Relaxed crystal structures

Ag16Hg8Sn7WSe8S24 (Cm), relaxed in r2SCAN+rVV10:
{"group": "Cm", "cell": {"a": 16.563, "b": 16.231, "c": 11.859, "beta": 90.25}, "sites": [["Ag", "4b", 0, 0.0973, 0], ["Ag", "4b", 0.0022, 0.1383, 0.4956], ["Ag", "4b", 0.0017, 0.3788, 0.0024], ["Ag", "4b", 0.2492, 0.3879, 0.4972], ["Ag", "4b", 0.2508, 0.134, 0.0001], ["Ag", "4b", 0.2516, 0.1171, 0.4974], ["Ag", "4b", 0.2521, 0.3624, 0.9974], ["Ag", "4b", 0.4981, 0.1366, 0.4978], ["Hg", "2a", 0.1161, 0, 0.7524], ["Hg", "2a", 0.3673, 0, 0.2433], ["Hg", "2a", 0.6141, 0, 0.7595], ["Hg", "2a", 0.8638, 0, 0.2603], ["Hg", "4b", 0.1124, 0.2521, 0.2528], ["Hg", "4b", 0.367, 0.2488, 0.7581], ["Sn", "2a", 0.368, 0, 0.7564], ["Sn", "2a", 0.619, 0, 0.2551], ["Sn", "2a", 0.8688, 0, 0.7539], ["Sn", "4b", 0.1193, 0.2485, 0.7589], ["Sn", "4b", 0.3674, 0.2503, 0.256], ["W", "2a", 0.1201, 0, 0.2682], ["Se", "2a", 0.2268, 0, 0.135], ["Se", "2a", 0.4883, 0, 0.6233], ["Se", "2a", 0.74, 0, 0.1221], ["Se", "2a", 0.9888, 0, 0.6189], ["Se", "4b", 0.2392, 0.2509, 0.6241], ["Se", "4b", 0.4857, 0.2594, 0.1189], ["S", "2a", 0.0078, 0, 0.1636], ["S", "2a", 0.2489, 0, 0.6373], ["S", "2a", 0.5011, 0, 0.1338], ["S", "2a", 0.7473, 0, 0.6414], ["S", "4b", 0.1233, 0.1284, 0.8819], ["S", "4b", 0.1226, 0.3805, 0.379], ["S", "4b", 0.1245, 0.3684, 0.8807], ["S", "4b", 0.1249, 0.1144, 0.3742], ["S", "4b", 0.2473, 0.2485, 0.1396], ["S", "4b", 0.3739, 0.1181, 0.8822], ["S", "4b", 0.3736, 0.1296, 0.3754], ["S", "4b", 0.374, 0.3678, 0.3823], ["S", "4b", 0.3758, 0.3819, 0.8795], ["S", "4b", 0.5, 0.2503, 0.6408]]}

Ag16Hg8CoSn7Se8S24 (Cm), relaxed in r2SCAN+rVV10:
{"group": "Cm", "cell": {"a": 16.414, "b": 16.099, "c": 11.939, "beta": 90.25}, "sites": [["Ag", "4b", 0, 0.1017, 0], ["Ag", "4b", 0.0014, 0.3634, 0.5077], ["Ag", "4b", 0.0013, 0.3833, 0.0032], ["Ag", "4b", 0.2502, 0.1367, 0.0067], ["Ag", "4b", 0.2517, 0.3696, 0.9984], ["Ag", "4b", 0.2526, 0.1103, 0.5093], ["Ag", "4b", 0.2527, 0.3838, 0.5099], ["Ag", "4b", 0.4967, 0.362, 0.5127], ["Hg", "2a", 0.1286, 0, 0.7545], ["Hg", "2a", 0.3872, 0, 0.2458], ["Hg", "2a", 0.6438, 0, 0.7593], ["Hg", "2a", 0.8857, 0, 0.2524], ["Hg", "4b", 0.136, 0.2503, 0.2475], ["Hg", "4b", 0.3869, 0.2596, 0.7422], ["Co", "2a", 0.8831, 0, 0.7403], ["Sn", "2a", 0.1318, 0, 0.2488], ["Sn", "2a", 0.3834, 0, 0.75], ["Sn", "2a", 0.6339, 0, 0.2476], ["Sn", "4b", 0.133, 0.2498, 0.7489], ["Sn", "4b", 0.3832, 0.2514, 0.248], ["Se", "2a", 0.0134, 0, 0.3857], ["Se", "2a", 0.2611, 0, 0.8812], ["Se", "2a", 0.5134, 0, 0.3814], ["Se", "2a", 0.7775, 0, 0.8713], ["Se", "4b", 0.0124, 0.245, 0.8832], ["Se", "4b", 0.2629, 0.2487, 0.3827], ["S", "2a", 0.2537, 0, 0.3626], ["S", "2a", 0.5045, 0, 0.8659], ["S", "2a", 0.7522, 0, 0.3677], ["S", "2a", 0.9914, 0, 0.8477], ["S", "4b", 0.0032, 0.249, 0.3658], ["S", "4b", 0.1252, 0.1189, 0.124], ["S", "4b", 0.1276, 0.1309, 0.6248], ["S", "4b", 0.1276, 0.3707, 0.6286], ["S", "4b", 0.1293, 0.3809, 0.1231], ["S", "4b", 0.2539, 0.2504, 0.8649], ["S", "4b", 0.3766, 0.3905, 0.6304], ["S", "4b", 0.3785, 0.121, 0.6292], ["S", "4b", 0.378, 0.1317, 0.1246], ["S", "4b", 0.3779, 0.3706, 0.1245]]}

Ag16Hg7TiSn8Se8S24 (Cm), relaxed in r2SCAN+rVV10:
{"group": "Cm", "cell": {"a": 16.512, "b": 16.2, "c": 11.948, "beta": 90.29}, "sites": [["Ag", "4b", 0, 0.1091, 0], ["Ag", "4b", 0.0005, 0.1369, 0.4995], ["Ag", "4b", 0.2443, 0.1147, 0.5012], ["Ag", "4b", 0.2472, 0.3869, 0.5025], ["Ag", "4b", 0.2485, 0.3649, 0.0023], ["Ag", "4b", 0.2502, 0.131, 0.9987], ["Ag", "4b", 0.4967, 0.1115, 0.0006], ["Ag", "4b", 0.4988, 0.1388, 0.5027], ["Hg", "2a", 0.3852, 0, 0.249], ["Hg", "2a", 0.6326, 0, 0.7437], ["Hg", "2a", 0.8827, 0, 0.2435], ["Hg", "4b", 0.1339, 0.2506, 0.2399], ["Hg", "4b", 0.3826, 0.2493, 0.7429], ["Ti", "2a", 0.1251, 0, 0.7343], ["Sn", "2a", 0.131, 0, 0.2429], ["Sn", "2a", 0.377, 0, 0.7384], ["Sn", "2a", 0.6303, 0, 0.2432], ["Sn", "2a", 0.8809, 0, 0.7378], ["Sn", "4b", 0.1298, 0.2496, 0.7496], ["Sn", "4b", 0.3803, 0.2498, 0.2421], ["Se", "2a", 0.011, 0, 0.3759], ["Se", "2a", 0.2454, 0, 0.8588], ["Se", "2a", 0.5126, 0, 0.3807], ["Se", "2a", 0.7629, 0, 0.8747], ["Se", "4b", 0.0081, 0.2489, 0.8802], ["Se", "4b", 0.2598, 0.2506, 0.3762], ["S", "2a", 0.0096, 0, 0.848], ["S", "2a", 0.25, 0, 0.3605], ["S", "2a", 0.4967, 0, 0.8561], ["S", "2a", 0.7504, 0, 0.3598], ["S", "4b", 0.0013, 0.2502, 0.3576], ["S", "4b", 0.124, 0.1231, 0.6294], ["S", "4b", 0.1242, 0.3817, 0.1185], ["S", "4b", 0.1249, 0.3664, 0.6226], ["S", "4b", 0.1263, 0.1185, 0.1193], ["S", "4b", 0.2513, 0.2491, 0.8629], ["S", "4b", 0.3733, 0.1204, 0.617], ["S", "4b", 0.3744, 0.1288, 0.1213], ["S", "4b", 0.3763, 0.3697, 0.1188], ["S", "4b", 0.3762, 0.3794, 0.6174]]}

Ag2HgSnSeS3 (Cm), relaxed in HSEsol:
{"group": "Cm", "cell": {"a": 8.189, "b": 8.077, "c": 7.218, "beta": 124.31}, "sites": [["Ag", "4b", 0, 0.233, 0], ["Hg", "2a", 0.4891, 0, 0.4847], ["Sn", "2a", 0.986, 0, 0.4849], ["Se", "2a", 0.3584, 0, 0.744], ["S", "2a", 0.8666, 0, 0.7219], ["S", "4b", 0.3695, 0.2616, 0.2424]]}

Ag16Hg7MnSn8Se8S24 (Cm), relaxed in r2SCAN+rVV10:
{"group": "Cm", "cell": {"a": 16.435, "b": 16.138, "c": 11.998, "beta": 90.37}, "sites": [["Ag", "4b", 0, 0.1077, 0], ["Ag", "4b", 0, 0.3608, 0.4993], ["Ag", "4b", 0.0023, 0.3865, 0.0015], ["Ag", "4b", 0.2495, 0.3689, 0.0031], ["Ag", "4b", 0.251, 0.136, 0.9989], ["Ag", "4b", 0.2518, 0.113, 0.4992], ["Ag", "4b", 0.2531, 0.3875, 0.498], ["Ag", "4b", 0.4982, 0.3619, 0.4986], ["Hg", "2a", 0.1135, 0, 0.7564], ["Hg", "2a", 0.3657, 0, 0.2566], ["Hg", "2a", 0.6127, 0, 0.7548], ["Hg", "4b", 0.1146, 0.2502, 0.257], ["Hg", "4b", 0.363, 0.2499, 0.7599], ["Mn", "2a", 0.8718, 0, 0.2644], ["Sn", "2a", 0.117, 0, 0.2605], ["Sn", "2a", 0.3678, 0, 0.7576], ["Sn", "2a", 0.6209, 0, 0.2598], ["Sn", "2a", 0.8672, 0, 0.7575], ["Sn", "4b", 0.1176, 0.25, 0.7583], ["Sn", "4b", 0.3676, 0.2518, 0.2549], ["Se", "2a", 0.236, 0, 0.1255], ["Se", "2a", 0.4859, 0, 0.6212], ["Se", "2a", 0.7469, 0, 0.1376], ["Se", "2a", 0.9865, 0, 0.6231], ["Se", "4b", 0.2372, 0.2504, 0.6239], ["Se", "4b", 0.4878, 0.252, 0.1221], ["S", "2a", 0.2473, 0, 0.6417], ["S", "2a", 0.5005, 0, 0.1432], ["S", "2a", 0.7471, 0, 0.6412], ["S", "2a", 0.9928, 0, 0.1503], ["S", "4b", 0.1232, 0.1198, 0.3819], ["S", "4b", 0.1231, 0.1304, 0.8809], ["S", "4b", 0.1243, 0.3702, 0.8797], ["S", "4b", 0.1237, 0.38, 0.3817], ["S", "4b", 0.2471, 0.2503, 0.1395], ["S", "4b", 0.3727, 0.3814, 0.881], ["S", "4b", 0.3737, 0.1326, 0.3781], ["S", "4b", 0.3737, 0.374, 0.3736], ["S", "4b", 0.3747, 0.1187, 0.8813], ["S", "4b", 0.4966, 0.2505, 0.6435]]}

Ag16Hg8FeSn7Se8S24 (Cm), relaxed in r2SCAN+rVV10:
{"group": "Cm", "cell": {"a": 16.437, "b": 16.12, "c": 11.945, "beta": 90.28}, "sites": [["Ag", "4b", 0, 0.1062, 0], ["Ag", "4b", 0.0006, 0.363, 0.5063], ["Ag", "4b", 0.0017, 0.3863, 0.0031], ["Ag", "4b", 0.2505, 0.1368, 0.0055], ["Ag", "4b", 0.2513, 0.1108, 0.5075], ["Ag", "4b", 0.2509, 0.3689, 0.9989], ["Ag", "4b", 0.2536, 0.3843, 0.5077], ["Ag", "4b", 0.4967, 0.3623, 0.5101], ["Hg", "2a", 0.1309, 0, 0.7523], ["Hg", "2a", 0.3875, 0, 0.2456], ["Hg", "2a", 0.6438, 0, 0.7514], ["Hg", "2a", 0.8866, 0, 0.2497], ["Hg", "4b", 0.1362, 0.2499, 0.2468], ["Hg", "4b", 0.3868, 0.2572, 0.7432], ["Fe", "2a", 0.8844, 0, 0.7422], ["Sn", "2a", 0.1323, 0, 0.2473], ["Sn", "2a", 0.3836, 0, 0.7482], ["Sn", "2a", 0.6342, 0, 0.2475], ["Sn", "4b", 0.1331, 0.25, 0.7475], ["Sn", "4b", 0.3833, 0.251, 0.2465], ["Se", "2a", 0.0138, 0, 0.3837], ["Se", "2a", 0.2622, 0, 0.8806], ["Se", "2a", 0.5137, 0, 0.3811], ["Se", "2a", 0.7741, 0, 0.8723], ["Se", "4b", 0.0128, 0.2478, 0.8819], ["Se", "4b", 0.2633, 0.2487, 0.3811], ["S", "2a", 0.2538, 0, 0.3617], ["S", "2a", 0.5054, 0, 0.862], ["S", "2a", 0.7532, 0, 0.3661], ["S", "2a", 0.9949, 0, 0.8521], ["S", "4b", 0.0032, 0.249, 0.3641], ["S", "4b", 0.1259, 0.119, 0.1231], ["S", "4b", 0.1271, 0.1306, 0.6243], ["S", "4b", 0.1279, 0.3697, 0.6252], ["S", "4b", 0.1289, 0.3808, 0.1235], ["S", "4b", 0.2536, 0.2504, 0.8638], ["S", "4b", 0.377, 0.3883, 0.6298], ["S", "4b", 0.3778, 0.1207, 0.627], ["S", "4b", 0.3783, 0.1313, 0.1234], ["S", "4b", 0.3776, 0.3703, 0.1232]]}

Ag16Hg8CrSn7Se8S24 (Cm), relaxed in r2SCAN+rVV10:
{"group": "Cm", "cell": {"a": 16.446, "b": 16.15, "c": 11.905, "beta": 90.43}, "sites": [["Ag", "4b", 0, 0.1018, 0], ["Ag", "4b", 0.0025, 0.3622, 0.5055], ["Ag", "4b", 0.0032, 0.3839, 0.0027], ["Ag", "4b", 0.2505, 0.1356, 0.0081], ["Ag", "4b", 0.2514, 0.3689, 0.9988], ["Ag", "4b", 0.2534, 0.1094, 0.5076], ["Ag", "4b", 0.2539, 0.3824, 0.5072], ["Ag", "4b", 0.4958, 0.3623, 0.512], ["Hg", "2a", 0.1358, 0, 0.7455], ["Hg", "2a", 0.3906, 0, 0.2442], ["Hg", "2a", 0.6438, 0, 0.753], ["Hg", "2a", 0.8885, 0, 0.2513], ["Hg", "4b", 0.1375, 0.25, 0.2467], ["Hg", "4b", 0.3882, 0.2537, 0.7492], ["Cr", "2a", 0.8853, 0, 0.7397], ["Sn", "2a", 0.1335, 0, 0.2483], ["Sn", "2a", 0.3857, 0, 0.7485], ["Sn", "2a", 0.6365, 0, 0.2487], ["Sn", "4b", 0.135, 0.2496, 0.7474], ["Sn", "4b", 0.3847, 0.2514, 0.2458], ["Se", "2a", 0.0156, 0, 0.3856], ["Se", "2a", 0.2636, 0, 0.8799], ["Se", "2a", 0.5159, 0, 0.3818], ["Se", "2a", 0.7782, 0, 0.8699], ["Se", "4b", 0.016, 0.2452, 0.8832], ["Se", "4b", 0.2652, 0.2478, 0.3809], ["S", "2a", 0.2562, 0, 0.36], ["S", "2a", 0.5069, 0, 0.8641], ["S", "2a", 0.7556, 0, 0.368], ["S", "2a", 0.9955, 0, 0.8447], ["S", "4b", 0.0044, 0.2479, 0.3643], ["S", "4b", 0.1255, 0.1184, 0.1233], ["S", "4b", 0.1285, 0.1315, 0.622], ["S", "4b", 0.1293, 0.3698, 0.6263], ["S", "4b", 0.1306, 0.3813, 0.1239], ["S", "4b", 0.2549, 0.2494, 0.8652], ["S", "4b", 0.3771, 0.3883, 0.6336], ["S", "4b", 0.3785, 0.371, 0.1231], ["S", "4b", 0.38, 0.1207, 0.627], ["S", "4b", 0.3799, 0.1316, 0.1229]]}

Ag16Hg7NiSn8Se8S24 (Cm), relaxed in r2SCAN+rVV10:
{"group": "Cm", "cell": {"a": 16.442, "b": 16.027, "c": 11.981, "beta": 90.28}, "sites": [["Ag", "4b", 0, 0.107, 0], ["Ag", "4b", 0.0015, 0.3576, 0.4957], ["Ag", "4b", 0.0039, 0.3917, 0.999], ["Ag", "4b", 0.2469, 0.3711, 0.0014], ["Ag", "4b", 0.2522, 0.1119, 0.4944], ["Ag", "4b", 0.2519, 0.1348, 0.996], ["Ag", "4b", 0.2602, 0.3848, 0.4936], ["Ag", "4b", 0.4924, 0.3623, 0.4923], ["Hg", "2a", 0.1134, 0, 0.754], ["Hg", "2a", 0.3646, 0, 0.261], ["Hg", "2a", 0.6138, 0, 0.7432], ["Hg", "4b", 0.1143, 0.2503, 0.2547], ["Hg", "4b", 0.363, 0.2504, 0.7596], ["Ni", "2a", 0.873, 0, 0.2448], ["Sn", "2a", 0.1172, 0, 0.2605], ["Sn", "2a", 0.3686, 0, 0.7539], ["Sn", "2a", 0.6218, 0, 0.2619], ["Sn", "2a", 0.8676, 0, 0.7561], ["Sn", "4b", 0.1178, 0.2498, 0.7557], ["Sn", "4b", 0.3681, 0.2564, 0.2497], ["Se", "2a", 0.2371, 0, 0.1265], ["Se", "2a", 0.485, 0, 0.6144], ["Se", "2a", 0.7486, 0, 0.1405], ["Se", "2a", 0.9867, 0, 0.6215], ["Se", "4b", 0.2383, 0.2498, 0.6219], ["Se", "4b", 0.489, 0.2502, 0.1178], ["S", "2a", 0.2476, 0, 0.6394], ["S", "2a", 0.5002, 0, 0.1478], ["S", "2a", 0.7497, 0, 0.6359], ["S", "2a", 0.9923, 0, 0.1522], ["S", "4b", 0.1223, 0.1205, 0.382], ["S", "4b", 0.1233, 0.1301, 0.88], ["S", "4b", 0.124, 0.3721, 0.8749], ["S", "4b", 0.1267, 0.379, 0.3828], ["S", "4b", 0.2469, 0.2505, 0.1361], ["S", "4b", 0.3723, 0.3817, 0.8816], ["S", "4b", 0.3744, 0.1376, 0.3763], ["S", "4b", 0.3751, 0.3848, 0.3597], ["S", "4b", 0.3761, 0.1183, 0.8796], ["S", "4b", 0.4964, 0.2528, 0.6416]]}

Ag16Hg8Sn7VSe8S24 (Cm), relaxed in r2SCAN+rVV10:
{"group": "Cm", "cell": {"a": 16.453, "b": 16.146, "c": 11.919, "beta": 90.4}, "sites": [["Ag", "4b", 0, 0.0987, 0], ["Ag", "4b", 0.0016, 0.1383, 0.4895], ["Ag", "4b", 0.2457, 0.1152, 0.4906], ["Ag", "4b", 0.2457, 0.3881, 0.4943], ["Ag", "4b", 0.2488, 0.1309, 0.9993], ["Ag", "4b", 0.2504, 0.3638, 0.9925], ["Ag", "4b", 0.4985, 0.1175, 0.998], ["Ag", "4b", 0.4976, 0.138, 0.494], ["Hg", "2a", 0.112, 0, 0.7492], ["Hg", "2a", 0.3582, 0, 0.2452], ["Hg", "2a", 0.61, 0, 0.7551], ["Hg", "2a", 0.8626, 0, 0.2552], ["Hg", "4b", 0.111, 0.2472, 0.2489], ["Hg", "4b", 0.3624, 0.2498, 0.7543], ["Sn", "2a", 0.3646, 0, 0.7518], ["Sn", "2a", 0.6146, 0, 0.2516], ["Sn", "2a", 0.8665, 0, 0.751], ["Sn", "4b", 0.1156, 0.2486, 0.7545], ["Sn", "4b", 0.3646, 0.2502, 0.2524], ["V", "2a", 0.1156, 0, 0.2622], ["Se", "2a", 0.2229, 0, 0.1311], ["Se", "2a", 0.4846, 0, 0.618], ["Se", "2a", 0.7361, 0, 0.1195], ["Se", "2a", 0.985, 0, 0.6147], ["Se", "4b", 0.2351, 0.25, 0.6197], ["Se", "4b", 0.483, 0.2564, 0.1156], ["S", "2a", 0.0035, 0, 0.1589], ["S", "2a", 0.2451, 0, 0.6334], ["S", "2a", 0.4943, 0, 0.1346], ["S", "2a", 0.7442, 0, 0.6387], ["S", "4b", 0.12, 0.3792, 0.3725], ["S", "4b", 0.1212, 0.1138, 0.3672], ["S", "4b", 0.1211, 0.1289, 0.8773], ["S", "4b", 0.1213, 0.3686, 0.8767], ["S", "4b", 0.245, 0.2495, 0.1343], ["S", "4b", 0.3704, 0.368, 0.3781], ["S", "4b", 0.3707, 0.1185, 0.8767], ["S", "4b", 0.3708, 0.1301, 0.3734], ["S", "4b", 0.3747, 0.3818, 0.8762], ["S", "4b", 0.4957, 0.2512, 0.6368]]}

Ag16CuHg8Sn7Se8S24 (Cm), relaxed in r2SCAN+rVV10:
{"group": "Cm", "cell": {"a": 16.415, "b": 16.133, "c": 11.919, "beta": 90.12}, "sites": [["Ag", "4b", 0, 0.1047, 0], ["Ag", "4b", 0.0013, 0.383, 0.0017], ["Ag", "4b", 0.002, 0.3645, 0.5056], ["Ag", "4b", 0.2508, 0.136, 0.0056], ["Ag", "4b", 0.2513, 0.3699, 0.9948], ["Ag", "4b", 0.2511, 0.3831, 0.5071], ["Ag", "4b", 0.2518, 0.1105, 0.5095], ["Ag", "4b", 0.4953, 0.3627, 0.5125], ["Cu", "2a", 0.8857, 0, 0.7385], ["Hg", "2a", 0.1263, 0, 0.7558], ["Hg", "2a", 0.3845, 0, 0.245], ["Hg", "2a", 0.6442, 0, 0.7602], ["Hg", "2a", 0.8844, 0, 0.2501], ["Hg", "4b", 0.1341, 0.2505, 0.2463], ["Hg", "4b", 0.3844, 0.2604, 0.7364], ["Sn", "2a", 0.1305, 0, 0.2476], ["Sn", "2a", 0.3831, 0, 0.7487], ["Sn", "2a", 0.6331, 0, 0.245], ["Sn", "4b", 0.1313, 0.2495, 0.7479], ["Sn", "4b", 0.382, 0.2513, 0.2474], ["Se", "2a", 0.0118, 0, 0.3841], ["Se", "2a", 0.2605, 0, 0.8798], ["Se", "2a", 0.5121, 0, 0.3787], ["Se", "2a", 0.7769, 0, 0.8717], ["Se", "4b", 0.0091, 0.2458, 0.8803], ["Se", "4b", 0.2612, 0.2479, 0.3814], ["S", "2a", 0.2519, 0, 0.3628], ["S", "2a", 0.504, 0, 0.865], ["S", "2a", 0.7507, 0, 0.3664], ["S", "2a", 0.9921, 0, 0.8531], ["S", "4b", 0.0019, 0.2487, 0.3656], ["S", "4b", 0.1253, 0.119, 0.1231], ["S", "4b", 0.1262, 0.1303, 0.6242], ["S", "4b", 0.1268, 0.3709, 0.6282], ["S", "4b", 0.1292, 0.3804, 0.121], ["S", "4b", 0.2523, 0.2491, 0.8632], ["S", "4b", 0.3741, 0.3897, 0.6267], ["S", "4b", 0.3767, 0.3701, 0.1232], ["S", "4b", 0.3784, 0.1204, 0.6271], ["S", "4b", 0.378, 0.1317, 0.1237]]}
